Relaxed surfaces of In8AsP7 (F-43m)

Miller indices refer to the conventional cell with roughly a = 11.8 Å. A slab's termination, or an adsorbate's site, needn't be the most stable one. Unless it was free, the lattice is the bulk crystal's, which may come from another functional.

A (110) slab (3 As, 24 In and 21 P atoms), relaxed in r2SCAN+rVV10 with the first 16 atoms held:
48
Lattice="8.3574 0 0 0 11.8191 0 0 0 24.8225" pbc="T T F"
P 0 0.003 11.349
P 4.179 0 11.349
In 2.092 1.476 11.349
In 6.266 1.476 11.349
P 0 5.906 11.349
As 4.179 5.91 11.349
In 2.054 7.412 11.349
In 6.304 7.412 11.349
P 2.087 2.955 13.436
P 6.27 2.955 13.436
In 0 4.434 13.44
P 2.092 8.864 13.44
P 6.266 8.864 13.44
In 0 10.316 13.402
In 4.179 10.343 13.436
In 4.179 4.407 13.474
As 0 11.618 6.818
P 0 5.764 6.986
P 4.179 5.774 6.954
P 4.179 11.661 6.973
In 2.102 1.099 7.591
In 6.256 1.099 7.591
In 2.091 7.001 7.633
In 6.266 7.001 7.633
In 4.179 4.435 9.144
In 0 4.465 9.197
In 0 10.397 9.184
In 4.179 10.382 9.198
P 2.083 2.977 9.269
P 6.275 2.977 9.269
P 2.083 8.914 9.276
P 6.275 8.914 9.276
As 0 0.023 15.548
P 4.179 0.026 15.521
P 0 5.942 15.508
P 4.179 5.946 15.515
In 2.127 1.545 15.604
In 6.23 1.545 15.604
In 2.089 7.416 15.583
In 6.268 7.416 15.583
In 0 4.047 17.174
In 4.179 4.082 17.203
In 0 9.874 17.233
In 4.179 9.937 17.175
P 2.098 2.827 17.829
P 6.26 2.827 17.829
P 2.113 8.658 17.829
P 6.244 8.658 17.829

A (110) slab (3 As, 24 In and 21 P atoms), relaxed in r2SCAN+rVV10:
48
Lattice="8.3574 0 0 0 11.8191 0 0 0 26.881" pbc="T T F"
P 2.092 2.866 6.973
P 6.266 2.866 6.973
In 0 3.99 7.649
In 4.179 4.01 7.615
As 0 11.63 8.868
P 4.179 11.721 8.993
In 2.105 1.353 9.123
In 6.253 1.353 9.123
P 4.179 6.006 9.231
P 0 6.003 9.253
In 2.091 7.284 9.776
In 6.266 7.284 9.776
In 0 10.643 11.238
In 4.179 10.652 11.237
P 2.073 2.967 11.251
P 6.284 2.967 11.251
In 0 4.433 11.414
In 4.179 4.38 11.358
P 2.09 9.11 11.429
P 6.267 9.11 11.429
P 0 0.139 13.44
P 4.179 0.142 13.44
In 2.09 1.621 13.44
In 6.267 1.621 13.44
P 0 6.014 13.44
As 4.179 5.989 13.44
In 2.058 7.545 13.44
In 6.299 7.545 13.44
In 0 4.433 15.467
In 4.179 4.38 15.523
P 2.09 9.11 15.452
P 6.267 9.11 15.452
P 2.073 2.967 15.63
P 6.284 2.967 15.63
In 0 10.643 15.643
In 4.179 10.652 15.644
In 2.091 7.284 17.105
In 6.266 7.284 17.105
P 0 6.003 17.628
P 4.179 6.006 17.65
In 2.105 1.353 17.758
In 6.253 1.353 17.758
P 4.179 11.721 17.888
As 0 11.63 18.013
In 0 3.99 19.232
In 4.179 4.01 19.266
P 2.092 2.866 19.908
P 6.266 2.866 19.908

A (331) slab (4 As, 32 In and 28 P atoms), relaxed in r2SCAN+rVV10 with the first 32 atoms held:
64
Lattice="8.3574 0 0 4.1787 18.2145 0 0 0 24.1774" pbc="T T F"
In 2.054 8.173 9.881
In 6.304 8.173 9.881
In 4.179 17.239 9.928
In 8.357 17.258 9.889
As 4.179 6.711 10.226
P 8.357 6.707 10.227
P 6.27 15.817 10.224
P 10.444 15.817 10.224
In 2.092 2.395 11.243
In 6.266 2.395 11.243
In 4.179 11.505 11.241
In 8.357 11.471 11.214
P 4.179 0.959 11.582
P 8.357 0.962 11.581
P 6.266 10.066 11.584
P 10.449 10.066 11.584
In 4.179 5.736 12.639
In 8.357 5.754 12.601
In 6.232 14.884 12.593
In 10.483 14.884 12.593
P 2.087 4.313 12.935
P 6.27 4.313 12.935
P 4.179 13.418 12.939
As 8.357 13.421 12.938
In 4.179 18.182 13.926
In 4.179 0.001 13.952
In 6.27 9.106 13.955
In 10.445 9.106 13.955
P 4.179 7.673 14.293
P 8.357 7.669 14.293
P 6.27 16.777 14.296
P 10.444 16.777 14.296
As 4.179 17.728 7.245
P 2.082 8.757 7.33
P 6.275 8.757 7.33
P 8.357 17.835 7.342
In 2.095 0.948 7.593
In 6.262 0.948 7.593
In 4.179 10.069 7.618
In 8.357 10.095 7.572
P 2.075 3.242 8.677
P 6.283 3.242 8.677
P 4.179 12.378 8.683
P 8.357 12.385 8.656
In 4.179 4.577 8.871
In 8.357 4.627 8.915
In 6.269 13.73 8.935
In 10.446 13.73 8.935
In 2.105 3.133 15.4
In 6.252 3.133 15.4
In 4.179 12.21 15.405
In 8.357 12.176 15.471
P 4.179 1.746 15.738
P 6.254 10.819 15.769
P 10.461 10.819 15.769
As 8.357 1.674 15.869
In 4.179 6.095 16.297
In 8.357 6.065 16.283
In 6.269 15.155 16.268
In 10.446 15.155 16.268
P 2.095 5.059 17.146
P 6.262 5.059 17.146
P 4.179 14.142 17.136
P 8.357 14.151 17.155

A (100) slab (2 As, 16 In and 14 P atoms), relaxed in r2SCAN+rVV10 with the first 12 atoms held:
32
Lattice="8.3574 0 0 0 8.3574 0 0 0 26.186" pbc="T T F"
As 0 0 11.604
P 4.179 0 11.607
P 0 4.179 11.6
P 4.179 4.179 11.604
In 0 2.125 13.106
In 4.179 2.092 13.08
In 0 6.232 13.106
In 4.179 6.266 13.08
P 2.092 2.087 14.559
P 6.266 2.087 14.559
P 2.092 6.27 14.559
P 6.266 6.27 14.559
In 4.179 2.132 8.27
In 0 6.269 8.32
P 1.809 2.098 8.543
P 6.548 2.098 8.543
P 2.38 6.248 8.534
P 5.978 6.248 8.534
In 2.092 4.177 10.118
In 6.266 4.177 10.118
In 2.136 8.352 10.075
In 6.222 8.352 10.075
In 2.089 4.182 16.045
In 6.268 4.182 16.045
In 2.085 8.356 16.039
In 6.272 8.356 16.039
P 4.179 0.301 17.578
P 0 4.472 17.592
P 0 8.078 17.602
As 4.179 3.819 17.731
In 0 2.098 17.834
In 4.179 6.289 17.903

A (311) slab (3 As, 24 In and 21 P atoms), relaxed in r2SCAN+rVV10 with the first 16 atoms held:
48
Lattice="8.3574 0 0 -4.1787 13.8592 0 0 0 23.7337" pbc="T T F"
P 2.092 0.628 10.734
P 6.266 0.628 10.734
As 0 7.56 10.735
P 4.179 7.558 10.738
In 0 4.997 11.188
In 4.179 5.038 11.178
In -2.092 11.969 11.182
In 2.092 11.969 11.182
P 2.092 4.412 12.517
P 6.266 4.412 12.517
P 0 11.341 12.513
P 4.179 11.339 12.516
In 2.054 1.901 12.939
In 6.304 1.901 12.939
In 0 8.841 13
In 4.179 8.822 12.961
As 7.375 0.139 6.962
P 3.076 6.974 7.047
P 5.008 0.056 7.063
P 5.306 6.99 7.069
In 2.23 4.819 8.027
In 6.151 4.832 8.045
In 0.124 11.719 8.02
In 4.062 11.775 7.994
P 0.015 3.837 8.817
P -2.099 10.777 8.818
P 4.187 3.599 9.003
P 2.11 10.544 8.989
In 4.221 1.069 9.349
In -0.058 1.207 9.322
In 2.184 8.008 9.302
In -2.194 8.153 9.289
P 0.024 1.164 14.248
As 4.149 1.265 14.319
P 2.116 8.115 14.255
P -2.111 8.199 14.276
In 2.11 5.567 14.856
In 6.315 5.714 14.852
In 4.188 12.466 14.862
In 0.016 12.571 14.887
In -0.616 2.86 16.021
In -1.379 9.797 16.134
In 1.449 9.758 16.072
In 4.923 2.96 16.167
P 0.052 5.229 16.272
P 4.196 5.322 16.268
P 2.129 12.127 16.288
P -2.105 12.156 16.291

A (100) slab (4 As, 32 In and 28 P atoms), relaxed in r2SCAN+rVV10:
64
Lattice="11.8191 0 0 0 11.8191 0 0 0 26.1661" pbc="T T F"
As 0.578 10.97 7.017
P 3.524 2.098 7.117
P 5.094 0.512 7.158
P 2.245 9.303 7.196
In 1.551 1.143 8.605
In 10.412 10.184 8.617
In 1.332 7.463 8.72
In 4.117 10.387 8.676
In 4.054 3.852 8.811
In 6.811 1.068 8.883
In 11.153 5.271 8.937
In 8.193 8.21 8.866
P 0.074 2.914 9.907
P 8.86 0.009 9.954
P 2.993 5.857 9.957
P 5.897 8.91 9.96
P 8.872 5.968 10.053
P 5.979 3.04 10.206
P 11.72 8.826 10.341
P 2.917 11.805 10.418
In 10.35 1.524 11.447
In 1.565 4.317 11.506
In 4.489 7.341 11.469
In 7.388 10.367 11.537
In 7.448 4.543 11.644
In 4.445 1.561 11.669
In 10.222 7.392 11.748
In 1.398 10.299 11.724
P 8.886 2.929 13.004
As 0.064 5.844 13.037
P 2.925 8.74 13.024
P 11.733 0.031 13.086
As 5.973 0.066 13.129
P 5.824 5.879 13.08
P 8.835 8.989 13.142
P 2.976 2.981 13.162
In 7.308 7.43 14.442
In 4.312 10.337 14.418
In 1.538 1.367 14.522
In 10.354 4.348 14.497
In 1.479 7.362 14.629
In 7.474 1.593 14.66
In 4.44 4.385 14.719
In 10.399 10.387 14.697
P 8.826 5.924 15.748
P 5.81 8.903 15.825
P 0.07 2.87 15.96
P 2.962 11.76 16.113
P 8.903 0.053 16.209
P 2.95 5.901 16.212
P 11.806 8.819 16.206
P 5.983 2.995 16.259
In 5.244 0.639 17.229
In 0.902 4.841 17.283
In 2.283 9.519 17.3
In 9.964 2.057 17.356
In 7.241 10.265 17.446
In 10.027 7.342 17.49
In 4.502 7.545 17.549
In 7.461 4.767 17.561
P 9.433 3.812 19.049
P 11.003 5.398 19.009
P 8.155 8.426 18.97
As 6.488 6.758 19.149
